Relaxed structures from a DFT study of a vacancy of Ge next to interstitial H in GeO2 (P3121)

They can include metastable forms, forms that only their symmetry keeps from distorting, and reference structures, such as a clean host or a free molecule. Many lattices were held, and may come from another functional. Learned potentials proposed many of the starting structures, and made any amorphous part.

A supercell with the defect (41 Ge, 1 H and 84 O atoms, charge -1), relaxed in r2SCAN:
126
Lattice="-2.4936 4.3191 -11.3491 12.4682 -4.3191 0 -9.9746 -8.6383 0" pbc="T T T"
Ge -1.182 -1.828 -11.324
O 0.752 -4.676 -10.853
O -9.184 -4.703 -10.833
O -6.7 -0.487 -10.783
O 3.37 -0.415 -10.84
O -1.879 -0.29 -10.837
O -4.08 -5.004 -10.678
O 6.636 0.789 -10.299
O 8.601 -1.609 -10.087
O 1.209 -7.307 -10
O -6.235 -3.18 -10.045
O -1.325 -2.965 -9.985
O 3.765 -3.023 -9.961
O 1.252 1.272 -9.983
O -4.288 1.323 -9.82
Ge -10.216 -4.294 -9.476
Ge -0.295 -4.294 -9.491
Ge 2.299 -0.045 -9.501
Ge -2.931 0.163 -9.495
Ge -5.188 -4.442 -9.45
Ge 4.743 -4.367 -9.437
Ge 7.424 -0.442 -9.36
O 3.674 -5.668 -8.954
O -1.304 -5.646 -9.001
O 1.253 -1.365 -9.023
O -3.89 -1.232 -8.996
O -1.252 3.022 -8.976
O -6.25 -5.728 -8.928
O 6.08 -1.34 -8.708
O -1.623 -8.32 -8.075
O -9.251 -3.923 -8.052
O -4.245 -3.892 -8.076
O 0.69 -3.92 -8.083
O -1.88 0.496 -8.12
O 5.694 -4.046 -7.988
O 3.215 0.325 -8.043
Ge -1.115 -6.716 -7.615
Ge 1.355 -2.376 -7.593
Ge -3.665 -2.303 -7.62
Ge -1.157 1.991 -7.573
Ge -6.128 -6.77 -7.524
Ge 3.84 -6.693 -7.535
Ge 6.305 -2.511 -7.421
O -1.99 -2.503 -7.156
O -4.452 -6.956 -7.057
O 0.549 -6.886 -7.096
O 7.988 -2.68 -6.971
O -6.969 -2.619 -7.042
O 2.993 -2.642 -7.033
O 0.489 1.715 -7.041
O 0.506 -10.293 -6.181
O -6.966 -6.063 -6.16
O -1.963 -6.058 -6.224
O 3.011 -5.991 -6.157
O -4.478 -1.675 -6.194
O 0.504 -1.636 -6.25
O 5.492 -1.844 -6.024
Ge -3.61 -6.263 -5.673
Ge 6.346 -6.26 -5.656
Ge -8.634 -6.246 -5.66
Ge 1.335 -6.205 -5.68
Ge -1.152 -1.891 -5.738
Ge 3.799 -1.977 -5.619
Ge 8.854 -1.968 -5.616
O -1.77 -9.048 -5.154
O 3.286 -8.98 -5.157
O -4.235 -4.71 -5.174
O 0.674 -4.67 -5.2
O -1.774 -0.353 -5.185
O 3.25 -0.379 -5.168
O 5.713 -4.709 -5.143
O -1.339 -2.993 -4.394
O -8.793 -7.316 -4.279
O -3.773 -7.321 -4.279
O 1.191 -7.29 -4.303
O -6.263 -3.01 -4.28
O 3.623 -3.042 -4.238
O 8.719 -3.004 -4.211
Ge -2.739 -8.631 -3.753
Ge 2.26 -8.572 -3.785
Ge -5.199 -4.299 -3.751
Ge -0.291 -4.245 -3.771
Ge 2.23 0.008 -3.783
Ge 9.725 -4.371 -3.739
Ge 4.713 -4.32 -3.749
O 1.247 -1.359 -3.361
O 1.257 -9.939 -3.349
O -6.261 -5.628 -3.297
O -1.31 -5.598 -3.302
O 3.711 -5.656 -3.244
O 8.713 -5.676 -3.209
O 6.209 -1.301 -3.217
O 0.86 -3.952 -2.491
O -6.746 -8.231 -2.395
O -1.707 -8.223 -2.394
O 5.724 -3.921 -2.371
O 10.784 -3.93 -2.401
O 3.199 -8.203 -2.347
O -4.244 -3.952 -2.347
Ge 1.466 -11.013 -1.98
Ge -6.099 -6.68 -1.906
Ge -1.109 -6.646 -1.915
Ge -3.345 -2.483 -1.851
Ge 1.344 -2.366 -1.902
Ge 6.391 -2.389 -1.852
Ge 3.848 -6.661 -1.811
O 3.124 -11.197 -1.454
O -1.716 -2.768 -1.549
O -4.443 -6.957 -1.41
O 0.551 -6.839 -1.4
O 8.051 -2.672 -1.386
O 3.02 -2.582 -1.39
O 5.505 -6.933 -1.331
H -0.543 -1.958 -0.818
O 0.634 -10.346 -0.583
O 0.418 -1.685 -0.616
O -4.424 -10.361 -0.465
O -1.938 -6.097 -0.472
O 8.157 -6.142 -0.481
O -6.903 -5.999 -0.494
O 2.987 -5.927 -0.46
Ge -0.955 -10.797 -0.017
Ge 3.894 -10.539 -0.019
Ge -3.6 -6.336 -0.002
Ge 6.493 -6.296 -0.019
Ge 3.873 -1.951 -0.003
